Relaxed structures: Fm-3m Al(111) on Pnma Cd2GeAs4(100)

14 cells of Al(111) on 1 of Cd2GeAs4(100), with [2-31] along [010]; the film is strained by −0.3% and −1.2% in the plane and +0.8% along its normal. The learned potential PET-MAD placed the film on the substrate, for up to three pairs of terminations. DFT then relaxed up to 6 Å on each side of the interface, with the rest of the substrate held and the rest of the film rigid, and the same atoms of each slab alone.

The interface (84 Al, 56 As, 28 Cd and 14 Ge atoms), relaxed in r2SCAN+rVV10:
182
Lattice="7.4164 0 0 0 12.7301 0 0 0 51.2" pbc="T T F"
As 1.854 12.379 6.88
Ge 5.564 5.443 7.053
As 1.857 5.374 7.167
As 3.788 8.623 7.489
As 7.34 8.62 7.486
Cd 0.331 1.641 7.781
Cd 3.379 1.635 7.786
As 3.714 4.215 8.247
As 7.415 4.215 8.246
Ge 1.857 7.505 8.453
Cd 0.101 11.1 8.521
Cd 3.604 11.102 8.523
As 5.566 0.368 8.659
As 5.563 7.472 8.674
As 1.854 0.993 10.74
Cd 0.178 4.727 10.827
Cd 3.529 4.726 10.828
As 1.855 6.883 10.841
Ge 5.564 1.029 10.963
As 3.794 10.509 11.192
As 7.333 10.507 11.193
As 0.098 2.228 11.854
As 3.61 2.228 11.854
Ge 1.854 11.678 12.105
As 5.562 5.852 12.204
Cd 3.898 8.021 12.195
Cd 7.226 8.021 12.195
As 5.562 11.749 12.358
As 1.854 5.384 14.316
Cd 0.19 1.656 14.478
Cd 3.518 1.656 14.478
As 1.854 12.217 14.469
Ge 5.562 5.313 14.568
As 3.806 8.593 14.819
As 7.318 8.593 14.819
As 0.098 4.137 15.47
As 3.61 4.137 15.47
Ge 1.854 7.417 15.72
As 5.562 0.513 15.819
Cd 3.898 11.075 15.811
Cd 7.226 11.075 15.811
As 5.562 7.346 15.973
As 1.854 0.981 17.931
Cd 0.19 4.71 18.093
Cd 3.518 4.71 18.093
As 1.854 6.878 18.084
Ge 5.562 1.052 18.184
As 3.806 10.502 18.434
As 7.318 10.502 18.434
As 0.098 2.228 19.085
As 3.61 2.228 19.085
Ge 1.854 11.678 19.335
As 5.562 5.852 19.435
Cd 3.898 8.021 19.426
Cd 7.226 8.021 19.426
As 5.562 11.749 19.588
As 1.854 5.384 21.546
Cd 0.19 1.656 21.708
Cd 3.518 1.656 21.708
As 1.854 12.217 21.7
Ge 5.562 5.313 21.799
As 3.806 8.593 22.049
As 7.318 8.593 22.049
As 0.098 4.137 22.7
As 3.61 4.137 22.7
As 5.562 0.513 23.05
Ge 1.854 7.417 22.951
Cd 3.898 11.075 23.041
Cd 7.226 11.075 23.041
As 5.562 7.346 23.203
As 1.854 0.981 25.161
Cd 0.19 4.71 25.324
Cd 3.518 4.71 25.324
As 1.854 6.878 25.315
Ge 5.562 1.052 25.414
As 3.806 10.502 25.665
As 7.318 10.502 25.665
As 0.099 2.23 26.301
As 3.61 2.236 26.306
Cd 3.916 8.004 26.61
Cd 7.188 7.986 26.56
Ge 1.857 11.681 26.564
As 5.547 5.799 26.724
As 5.562 11.745 26.824
Cd 0.106 1.59 28.884
Cd 3.544 1.702 28.921
As 1.723 5.392 28.911
As 1.906 12.292 28.929
Ge 5.489 5.247 29.117
As 0.014 8.655 29.129
As 3.69 8.604 29.218
As 0.02 4.015 30.027
As 3.464 4.118 30.046
As 5.605 7.485 30.229
Cd 3.866 11.014 30.344
Cd 7.385 11.061 30.332
Ge 1.803 7.441 30.416
As 5.522 0.698 30.64
Al 0.221 3.364 32.618
Al 2.89 4.234 32.615
Al 7.133 0.572 32.7
Al 4.973 2.41 32.71
Al 2.295 1.507 32.787
Al 0.725 6.035 32.815
Al 3.405 6.929 32.838
Al 6.024 7.812 32.755
Al 1.253 8.767 32.798
Al 1.791 11.475 32.769
Al 4.392 12.374 32.809
Al 5.499 5.107 32.881
Al 3.901 9.646 32.862
Al 6.539 10.512 32.875
Al 6.548 2.107 35.024
Al 6.036 12.136 35.049
Al 1.269 0.303 35.099
Al 3.926 1.215 35.071
Al 1.783 3.029 35.053
Al 4.416 3.936 35.096
Al 7.094 4.814 35.094
Al 2.322 5.743 35.091
Al 4.973 6.653 35.119
Al 0.206 7.553 35.101
Al 2.829 8.459 35.108
Al 5.494 9.369 35.135
Al 0.725 10.304 35.091
Al 3.372 11.194 35.104
Al 2.836 0.011 37.39
Al 5.485 0.921 37.39
Al 0.717 1.83 37.39
Al 3.366 2.739 37.39
Al 6.015 3.648 37.39
Al 1.247 4.558 37.39
Al 3.896 5.467 37.39
Al 6.545 6.376 37.39
Al 1.777 7.286 37.39
Al 4.426 8.195 37.39
Al 7.074 9.104 37.39
Al 2.307 10.014 37.39
Al 4.955 10.923 37.39
Al 0.188 11.832 37.39
Al 7.074 0.618 39.705
Al 2.307 1.527 39.705
Al 4.955 2.436 39.705
Al 0.188 3.345 39.705
Al 2.836 4.255 39.705
Al 5.485 5.164 39.705
Al 0.717 6.073 39.705
Al 3.366 6.982 39.705
Al 6.015 7.892 39.705
Al 1.247 8.801 39.705
Al 3.896 9.71 39.705
Al 6.545 10.62 39.705
Al 1.777 11.529 39.705
Al 4.426 12.438 39.705
Al 1.248 0.321 42.014
Al 3.896 1.23 42.014
Al 6.545 2.139 42.014
Al 1.777 3.048 42.014
Al 4.426 3.958 42.014
Al 7.075 4.867 42.014
Al 2.307 5.776 42.014
Al 4.956 6.686 42.014
Al 0.188 7.595 42.014
Al 2.837 8.504 42.014
Al 5.486 9.414 42.014
Al 0.718 10.323 42.014
Al 3.367 11.232 42.014
Al 6.015 12.141 42.014
Al 2.836 0.022 44.343
Al 5.485 0.932 44.343
Al 0.717 1.841 44.343
Al 3.366 2.75 44.343
Al 6.014 3.659 44.343
Al 1.247 4.569 44.343
Al 3.895 5.478 44.343
Al 6.544 6.387 44.343
Al 1.776 7.297 44.343
Al 4.425 8.206 44.343
Al 7.074 9.115 44.343
Al 2.306 10.025 44.343
Al 4.955 10.934 44.343
Al 0.187 11.843 44.343

The slab of Pnma Cd2GeAs4(100) alone (56 As, 28 Cd and 14 Ge atoms), relaxed in r2SCAN+rVV10:
98
Lattice="7.4164 0 0 0 12.7301 0 0 0 38.4" pbc="T T F"
As 1.854 12.379 7.318
Ge 5.564 5.443 7.491
As 1.857 5.374 7.605
As 3.788 8.623 7.928
As 7.34 8.62 7.924
Cd 0.331 1.641 8.219
Cd 3.379 1.635 8.224
As 3.714 4.215 8.685
As 7.415 4.215 8.684
Ge 1.857 7.505 8.892
Cd 0.101 11.1 8.96
Cd 3.604 11.102 8.962
As 5.566 0.368 9.097
As 5.563 7.472 9.113
As 1.854 0.993 11.178
Cd 0.178 4.727 11.265
Cd 3.529 4.726 11.267
As 1.855 6.883 11.28
Ge 5.564 1.029 11.401
As 3.794 10.509 11.63
As 7.333 10.507 11.631
As 0.098 2.228 12.293
As 3.61 2.228 12.293
Ge 1.854 11.678 12.543
As 5.562 5.852 12.643
Cd 3.898 8.021 12.634
Cd 7.226 8.021 12.634
As 5.562 11.749 12.796
As 1.854 5.384 14.754
Cd 0.19 1.656 14.916
Cd 3.518 1.656 14.916
As 1.854 12.217 14.908
Ge 5.562 5.313 15.007
As 3.806 8.593 15.258
As 7.318 8.593 15.258
As 0.098 4.137 15.908
As 3.61 4.137 15.908
Ge 1.854 7.417 16.159
Cd 3.898 11.075 16.249
Cd 7.226 11.075 16.249
As 5.562 0.513 16.258
As 5.562 7.346 16.411
As 1.854 0.981 18.369
Cd 0.19 4.71 18.532
Cd 3.518 4.71 18.532
As 1.854 6.878 18.523
Ge 5.562 1.052 18.622
As 3.806 10.502 18.873
As 7.318 10.502 18.873
As 0.098 2.228 19.523
As 3.61 2.228 19.523
Ge 1.854 11.678 19.774
As 5.562 5.852 19.873
Cd 3.898 8.021 19.864
Cd 7.226 8.021 19.864
As 5.562 11.749 20.026
As 1.854 5.384 21.985
Cd 0.19 1.656 22.147
Cd 3.518 1.656 22.147
As 1.854 12.217 22.138
Ge 5.562 5.313 22.237
As 3.806 8.593 22.488
As 7.318 8.593 22.488
As 0.098 4.137 23.138
As 3.61 4.137 23.138
Ge 1.854 7.417 23.389
As 5.562 0.513 23.488
Cd 3.898 11.075 23.479
Cd 7.226 11.075 23.479
As 5.562 7.346 23.641
As 1.854 0.981 25.6
Cd 0.19 4.71 25.762
Cd 3.518 4.71 25.762
As 1.854 6.878 25.753
Ge 5.562 1.052 25.852
As 3.806 10.502 26.103
As 7.318 10.502 26.103
As 0.102 2.218 26.771
As 3.606 2.218 26.771
Ge 1.854 11.689 27.008
As 5.562 5.833 27.113
Cd 3.92 8.012 27.094
Cd 7.205 8.012 27.093
As 5.562 11.728 27.224
As 1.854 12.317 29.319
Cd 3.863 1.549 29.419
Cd 7.263 1.549 29.419
As 1.853 5.201 29.392
Ge 5.562 5.274 29.491
As 3.745 8.535 29.712
As 7.379 8.535 29.711
Cd 4.079 11.104 30.167
Cd 7.045 11.104 30.166
As 0.054 4.053 30.43
As 3.653 4.053 30.43
Ge 1.854 7.417 30.861
As 5.562 7.364 30.853
As 5.563 0.36 31.156

The strained slab of Fm-3m Al(111) alone (84 Al atoms), relaxed in r2SCAN+rVV10:
84
Lattice="7.4164 0 0 0 12.7301 0 0 0 25.6" pbc="T T F"
Al 7.098 0.589 7.004
Al 2.33 1.498 7.004
Al 4.979 2.408 7.004
Al 0.211 3.317 7.004
Al 2.86 4.226 7.004
Al 5.509 5.136 7.004
Al 0.741 6.045 7.004
Al 3.39 6.954 7.004
Al 6.038 7.863 7.004
Al 1.271 8.773 7.004
Al 3.919 9.682 7.004
Al 6.568 10.591 7.004
Al 1.8 11.501 7.004
Al 4.449 12.41 7.004
Al 1.27 0.285 9.334
Al 3.919 1.194 9.334
Al 6.568 2.104 9.334
Al 1.8 3.013 9.334
Al 4.449 3.922 9.334
Al 7.098 4.832 9.334
Al 2.33 5.741 9.334
Al 4.979 6.65 9.334
Al 0.211 7.56 9.334
Al 2.86 8.469 9.334
Al 5.508 9.378 9.334
Al 0.741 10.287 9.334
Al 3.389 11.197 9.334
Al 6.038 12.106 9.334
Al 5.501 0.897 11.644
Al 0.734 1.806 11.644
Al 3.382 2.716 11.644
Al 6.031 3.625 11.644
Al 1.263 4.534 11.644
Al 3.912 5.444 11.644
Al 6.561 6.353 11.644
Al 1.793 7.262 11.644
Al 4.442 8.171 11.644
Al 7.091 9.081 11.644
Al 2.323 9.99 11.644
Al 4.972 10.899 11.644
Al 0.204 11.809 11.644
Al 2.853 12.718 11.644
Al 7.091 0.594 13.958
Al 2.323 1.503 13.958
Al 4.972 2.413 13.958
Al 0.204 3.322 13.958
Al 2.853 4.231 13.958
Al 5.501 5.14 13.958
Al 0.734 6.05 13.958
Al 3.382 6.959 13.958
Al 6.031 7.868 13.958
Al 1.263 8.778 13.958
Al 3.912 9.687 13.958
Al 6.561 10.596 13.958
Al 1.793 11.505 13.958
Al 4.442 12.415 13.958
Al 1.264 0.297 16.267
Al 3.913 1.206 16.267
Al 6.561 2.116 16.267
Al 1.794 3.025 16.267
Al 4.442 3.934 16.267
Al 7.091 4.843 16.267
Al 2.323 5.753 16.267
Al 4.972 6.662 16.267
Al 0.204 7.571 16.267
Al 2.853 8.481 16.267
Al 5.502 9.39 16.267
Al 0.734 10.299 16.267
Al 3.383 11.209 16.267
Al 6.032 12.118 16.267
Al 2.852 -0.001 18.596
Al 5.501 0.908 18.596
Al 0.733 1.817 18.596
Al 3.382 2.727 18.596
Al 6.031 3.636 18.596
Al 1.263 4.545 18.596
Al 3.912 5.455 18.596
Al 6.56 6.364 18.596
Al 1.793 7.273 18.596
Al 4.441 8.182 18.596
Al 7.09 9.092 18.596
Al 2.322 10.001 18.596
Al 4.971 10.91 18.596
Al 0.203 11.82 18.596
